Relaxed structures from a DFT study of interstitial O in amorphous Ga-Zn oxide (Ga:Zn = 1:5)

They can include metastable forms and reference structures, such as a clean host or a free molecule. Learned potentials proposed many of the starting structures, and made any amorphous part.

A periodic cell (Ga12O79Zn60, charge -1, net moment 1 μB), relaxed in HSE06:
151
Lattice="12.4148 0 0 0 12.4148 0 0 0 12.4148" pbc="T T T"
Ga 0.256 11.426 0.226
Zn 11.01 8.268 0.296
Zn 9.068 6.001 0.799
Zn 10.61 1.398 0.93
O 1.636 4.762 0.995
O 9.291 7.868 1.119
O 3.569 0.425 1.182
Zn 5.429 0.296 1.311
O 10.95 5.08 1.348
O 4.632 5.19 1.286
Zn 7.508 9.523 1.34
O 0.114 7.901 1.352
O 5.938 8.251 1.443
O 9.665 12.174 1.572
Zn 6.741 3.359 1.713
O 7.578 5.164 1.738
Zn 0.498 6.144 1.786
Zn 6.012 6.406 2.037
O 6.331 11.082 1.995
O 6.755 1.509 2.104
O 0.598 11.232 2.052
Ga 3.045 4.981 2.186
Zn 0.434 9.324 2.543
Zn 2.719 11.753 2.469
Zn 7.838 12.217 2.583
O 11.331 2.135 2.651
Ga 11.197 3.997 2.857
Zn 5.253 9.738 2.9
O 2.395 6.505 2.958
Zn 9.417 8.245 2.989
Zn 0.215 0.627 3.065
O 8.54 10.088 3.127
O 3.439 10.177 3.235
Zn 10.289 11.084 3.233
O 3.629 3.725 3.423
O 2.006 0.801 3.598
O 0.223 4.854 3.585
Zn 8.254 4.904 3.6
O 10.986 9.284 3.572
O 6.716 3.717 3.904
O 5.27 6.128 3.931
O 8.475 6.821 4.001
Zn 6.673 1.754 4.122
O 9.829 3.897 4.07
Ga 3.122 2.068 4.212
O 8.346 0.736 4.294
Zn 10.121 1.556 4.286
O 0.985 8.625 4.323
O 11.333 12.288 4.35
Zn 0.864 6.636 4.408
Ga 5.099 4.311 4.499
Zn 3.532 6.85 4.482
O 6.166 9.037 4.548
O 4.808 1.531 4.642
Zn 6.687 7.186 4.813
Zn 2.544 9.691 4.814
Zn 7.884 9.913 4.945
Ga 11.763 8.872 5.194
Zn 0.929 4.123 5.253
O 11.513 7.065 5.442
Zn 9.547 6.985 5.614
O 2.215 2.787 5.653
O 2.153 5.788 5.712
O 3.537 8.246 5.811
Zn 0.066 11.712 5.861
Zn 10.368 3.919 6.001
Zn 5.069 9.326 6.12
O 10.069 2.05 6.261
O 4.761 4.275 6.271
O 8.934 8.706 6.266
O 1.707 10.68 6.251
Zn 8.435 0.69 6.384
O 7.957 11.136 6.442
Zn 5.036 0.975 6.456
O 5.042 11.311 6.546
O 6.829 6.591 6.644
O 11.588 10.01 6.6
O 12.145 4.218 6.761
O 9.675 5.499 6.833
O 6.807 1.605 6.913
Zn 2.954 4.368 6.957
O 0.271 0.703 7.134
Zn 11.854 6.139 7.164
Zn 2.577 7.181 7.164
Zn 1.803 1.793 7.307
Zn 9.745 10.31 7.267
Zn 3.19 11.286 7.326
Zn 5.394 5.618 7.536
O 3.437 0.775 7.604
Ga 11.067 1.286 7.65
Zn 8.064 5.336 7.609
Zn 7.652 8.112 7.623
Ga 6.539 11.055 7.604
O 0.806 7.485 7.848
O 6.072 9.225 7.84
Zn 0.979 9.521 7.755
O 9.836 12.359 7.813
O 3.743 6.149 8.302
Zn 6.713 2.717 8.443
O 1.966 3.483 8.404
O 3.034 9.861 8.62
O 6.745 4.705 8.742
Zn 0.033 3.939 8.823
O 11.588 5.756 9.126
O 6.936 11.773 9.2
O 11.415 2.2 9.25
O 8.296 7.28 9.299
O 9.502 9.937 9.256
Zn 4.073 0.583 9.398
Zn 4.736 9.239 9.371
Zn 8.834 11.859 9.389
O 5.067 2.267 9.531
Ga 0.256 7.291 9.727
O 0.482 9.262 9.661
Zn 3.266 3.013 9.763
O 8.012 2.409 9.978
Zn 9.954 6.396 9.979
Zn 3.503 6.603 10.142
Zn 7.13 6.02 10.231
Zn 11.124 9.675 10.234
Zn 9.86 1.859 10.387
Zn 8.159 9.011 10.36
O 2.403 1.374 10.502
Zn 2.255 9.695 10.499
O 4.376 11.561 10.594
O 1.568 6.444 10.709
O 6.249 9.152 10.664
Zn 0.549 1.709 10.834
O 11.108 7.716 10.836
Zn 6.343 1.804 10.926
O 3.669 8.381 10.895
O 9.665 0.057 10.976
Zn 6.337 11.05 10.98
O 0.333 3.737 11.057
O 3.425 4.443 11.081
O 5.519 6.286 11.182
O 8.819 5.474 11.312
Zn 8.211 3.67 11.469
Ga 1.691 4.856 11.59
Zn 3.031 0.044 11.848
O 1.744 11.007 11.754
O 6.124 0.245 11.899
Ga 5.009 4.721 11.983
Zn 5.236 8.154 12.04
O 6.326 3.451 12.14
O 8.233 10.15 12.057
O 9.86 2.782 12.187
Zn 11.264 4.064 12.177
O 11.196 10.319 12.19
Ga 9.593 11.306 12.339
O 12.202 0.775 12.358

A periodic cell (Ga12O79Zn60, charge -2), relaxed in r2SCAN:
151
Lattice="12.4148 0 0 0 12.4148 0 0 0 12.4148" pbc="T T T"
Ga 0.257 11.422 0.208
Zn 10.98 8.264 0.315
Zn 9.071 5.93 0.825
Zn 10.622 1.404 0.931
O 3.715 0.268 0.966
O 1.649 4.774 0.993
Zn 5.572 0.29 1.166
O 9.318 7.774 1.172
O 10.941 5.05 1.331
O 4.639 5.207 1.273
O 0.124 7.896 1.333
Zn 7.503 9.534 1.367
O 5.941 8.242 1.47
O 9.656 12.2 1.586
Zn 6.794 3.342 1.68
O 7.561 5.13 1.788
Zn 0.513 6.153 1.81
O 6.352 11.08 2.034
O 0.643 11.223 2.027
Zn 6.002 6.399 2.08
O 6.726 1.553 2.183
Ga 3.061 5.005 2.197
Zn 2.797 11.742 2.323
Zn 0.444 9.33 2.513
O 11.35 2.131 2.648
Zn 7.829 12.248 2.605
Ga 11.202 3.994 2.856
Zn 5.259 9.732 2.916
Zn 0.253 0.615 3.028
O 2.403 6.525 2.973
Zn 9.41 8.225 3.015
O 8.551 10.076 3.144
O 3.445 10.19 3.201
Zn 10.279 11.095 3.223
O 2.083 0.837 3.355
O 3.637 3.742 3.433
O 10.99 9.294 3.54
O 0.215 4.881 3.575
Zn 8.242 4.895 3.67
O 5.245 6.116 3.967
O 8.469 6.814 4.044
O 6.742 3.742 4.095
O 9.835 3.875 4.079
Zn 6.689 1.785 4.194
Ga 3.114 2.064 4.171
O 8.37 0.745 4.308
Zn 10.139 1.576 4.278
O 0.981 8.64 4.31
O 11.357 12.301 4.319
Zn 0.851 6.658 4.414
O 6.184 9.026 4.548
Ga 5.074 4.295 4.579
Zn 3.488 6.78 4.582
O 4.802 1.572 4.662
Zn 6.668 7.165 4.835
Zn 2.548 9.712 4.777
Zn 7.895 9.907 4.952
Zn 0.978 4.131 5.235
Ga 11.751 8.891 5.168
O 11.494 7.085 5.457
O 2.103 2.671 5.568
O 2.09 5.804 5.717
Zn 9.534 6.99 5.671
O 3.553 8.281 5.779
Zn 0.068 11.75 5.826
Zn 10.392 3.918 6.009
Zn 5.098 9.326 6.12
O 1.671 10.688 6.212
O 10.085 2.044 6.266
O 4.63 4.312 6.337
O 8.911 8.71 6.307
Zn 8.437 0.702 6.393
O 7.939 11.152 6.429
Zn 4.99 0.966 6.456
O 5.011 11.303 6.539
O 11.542 10.038 6.578
O 6.808 6.602 6.682
O 12.166 4.226 6.76
O 9.634 5.466 6.838
O 6.779 1.612 6.877
Zn 2.849 4.655 7.123
Zn 11.969 6.144 7.142
O 0.281 0.675 7.17
Zn 1.806 1.824 7.286
Zn 9.706 10.325 7.29
Zn 3.16 11.199 7.337
Zn 2.733 7.674 7.44
O 3.385 0.716 7.566
Zn 8.029 5.28 7.611
Zn 5.367 5.638 7.557
Ga 6.521 11.079 7.599
Ga 11.07 1.269 7.666
Zn 7.63 8.12 7.675
Zn 0.798 9.555 7.712
O 9.806 12.364 7.832
O 0.817 7.497 7.861
O 6.058 9.253 7.877
O 3.704 6.219 8.308
Zn 6.705 2.692 8.438
O 1.966 3.498 8.416
O 2.974 9.537 8.413
Zn 0.02 3.94 8.833
O 6.701 4.695 8.761
O 11.577 5.759 9.114
O 6.899 11.857 9.175
Zn 4.118 0.516 9.33
O 11.432 2.196 9.261
O 8.279 7.303 9.345
O 9.463 9.946 9.264
Zn 4.718 9.412 9.445
Zn 8.782 11.872 9.424
O 5.089 2.199 9.562
O 0.428 9.31 9.636
Ga 0.236 7.303 9.725
Zn 3.276 2.957 9.762
O 8.047 2.401 9.917
Zn 9.944 6.396 9.979
Zn 7.122 6.027 10.244
Zn 3.531 6.629 10.177
Zn 11.077 9.702 10.274
O 4.267 11.325 10.303
Zn 9.867 1.825 10.382
Zn 8.139 9.034 10.419
Zn 2.233 9.648 10.435
O 2.395 1.33 10.452
O 1.572 6.459 10.7
O 6.247 9.239 10.737
Zn 0.556 1.69 10.82
O 11.1 7.721 10.842
Zn 6.389 1.71 10.937
O 3.666 8.406 10.92
O 9.788 12.413 10.936
O 0.342 3.732 11.047
Zn 6.185 11.171 10.967
O 3.431 4.425 11.057
O 5.498 6.305 11.174
O 8.807 5.463 11.317
Zn 8.206 3.653 11.409
Ga 1.698 4.864 11.583
O 1.704 10.961 11.687
Zn 3.078 12.31 11.667
O 6.681 0.23 11.994
Ga 5.015 4.713 11.973
O 6.335 3.441 12.109
Zn 5.244 8.187 12.064
O 8.373 10.001 12.138
O 9.851 2.765 12.171
Zn 11.27 4.042 12.162
O 11.198 10.311 12.228
O 12.228 0.79 12.376
Ga 9.572 11.319 12.355

A periodic cell (Ga12O79Zn60, charge -2), relaxed in HSE06:
151
Lattice="12.4148 0 0 0 12.4148 0 0 0 12.4148" pbc="T T T"
Ga 0.256 11.419 0.206
Zn 11.008 8.249 0.313
Zn 9.079 5.915 0.82
Zn 10.619 1.397 0.932
O 3.712 0.254 0.964
O 1.672 4.771 0.989
Zn 5.566 0.295 1.181
O 9.36 7.746 1.171
O 10.951 5.033 1.327
O 4.651 5.195 1.275
O 0.155 7.889 1.323
Zn 7.481 9.571 1.377
O 5.936 8.254 1.472
O 9.653 12.192 1.581
Zn 6.77 3.359 1.674
O 7.564 5.134 1.794
Zn 0.538 6.147 1.814
O 0.64 11.218 2.019
Zn 6.002 6.409 2.078
O 6.352 11.1 2.066
O 6.719 1.573 2.185
Ga 3.074 5 2.196
Zn 2.79 11.749 2.331
Zn 0.453 9.32 2.508
O 11.347 2.134 2.645
Zn 7.833 12.281 2.597
Ga 11.207 3.993 2.854
Zn 5.252 9.744 2.932
Zn 0.254 0.618 3.023
O 2.408 6.511 2.973
Zn 9.407 8.221 3.001
O 8.555 10.064 3.148
O 3.439 10.199 3.213
Zn 10.282 11.085 3.217
O 2.081 0.86 3.336
O 3.651 3.743 3.431
O 10.995 9.289 3.532
O 0.211 4.889 3.571
Zn 8.248 4.894 3.669
O 5.245 6.125 3.967
O 8.467 6.815 4.05
O 6.741 3.755 4.113
O 9.846 3.883 4.075
Zn 6.682 1.801 4.192
Ga 3.119 2.068 4.165
O 8.366 0.755 4.307
Zn 10.142 1.569 4.284
O 0.976 8.634 4.308
O 11.362 12.297 4.31
Zn 0.846 6.656 4.427
Ga 5.076 4.312 4.578
Zn 3.484 6.779 4.585
O 6.18 9.03 4.56
O 4.795 1.552 4.651
Zn 6.672 7.171 4.839
Zn 2.539 9.701 4.782
Zn 7.892 9.906 4.955
Zn 0.982 4.133 5.232
Ga 11.747 8.89 5.157
O 2.097 2.667 5.55
O 11.49 7.094 5.463
O 2.087 5.8 5.714
Zn 9.534 6.989 5.674
O 3.553 8.282 5.78
Zn 0.056 11.75 5.839
Zn 10.393 3.919 6.007
Zn 5.1 9.321 6.133
O 1.66 10.682 6.215
O 10.087 2.045 6.266
O 4.623 4.323 6.328
O 8.905 8.706 6.31
Zn 8.431 0.705 6.393
Zn 4.986 0.95 6.443
O 7.939 11.15 6.434
O 11.536 10.033 6.564
O 5.011 11.296 6.551
O 6.796 6.61 6.687
O 12.168 4.23 6.754
O 9.629 5.461 6.835
O 6.771 1.605 6.882
Zn 2.85 4.671 7.131
Zn 11.968 6.145 7.143
O 0.272 0.686 7.166
Zn 1.81 1.825 7.269
Zn 9.704 10.32 7.291
Zn 3.152 11.196 7.331
Zn 2.742 7.685 7.452
O 3.38 0.71 7.56
Zn 8.014 5.29 7.591
Zn 5.366 5.625 7.562
Ga 6.524 11.077 7.6
Ga 11.066 1.274 7.665
Zn 7.627 8.123 7.681
Zn 0.788 9.546 7.707
O 9.809 12.369 7.83
O 0.821 7.493 7.861
O 6.06 9.258 7.886
O 3.709 6.225 8.312
Zn 6.698 2.678 8.449
O 1.97 3.497 8.411
O 2.971 9.537 8.412
Zn 0.018 3.935 8.825
O 6.706 4.689 8.756
O 11.578 5.759 9.113
O 6.907 11.852 9.169
Zn 4.094 0.532 9.328
O 11.424 2.199 9.255
O 9.464 9.94 9.266
O 8.274 7.306 9.351
Zn 8.791 11.86 9.418
Zn 4.714 9.421 9.453
O 5.084 2.2 9.57
O 0.424 9.298 9.627
Ga 0.238 7.295 9.719
Zn 3.274 2.966 9.77
O 8.048 2.394 9.921
Zn 9.943 6.407 9.981
Zn 7.125 6.016 10.239
Zn 3.528 6.625 10.183
Zn 11.08 9.693 10.277
O 4.256 11.332 10.287
Zn 9.87 1.813 10.386
Zn 8.132 9.038 10.43
Zn 2.224 9.64 10.432
O 2.407 1.335 10.461
O 1.567 6.452 10.699
O 6.244 9.257 10.747
Zn 0.573 1.691 10.838
O 11.11 7.716 10.836
Zn 6.392 1.721 10.945
O 3.663 8.405 10.916
Zn 6.166 11.192 10.946
O 9.77 12.407 10.945
O 0.358 3.727 11.054
O 3.437 4.436 11.06
O 5.505 6.305 11.178
O 8.81 5.455 11.309
Zn 8.218 3.644 11.404
Ga 1.704 4.864 11.584
O 1.689 10.964 11.67
Zn 3.078 12.294 11.667
O 6.651 0.235 11.999
Ga 5.019 4.721 11.972
O 6.34 3.456 12.105
Zn 5.244 8.194 12.059
O 9.86 2.759 12.167
Zn 11.279 4.027 12.164
O 8.384 9.989 12.156
O 11.201 10.311 12.224
O 12.223 0.782 12.373
Ga 9.576 11.306 12.355
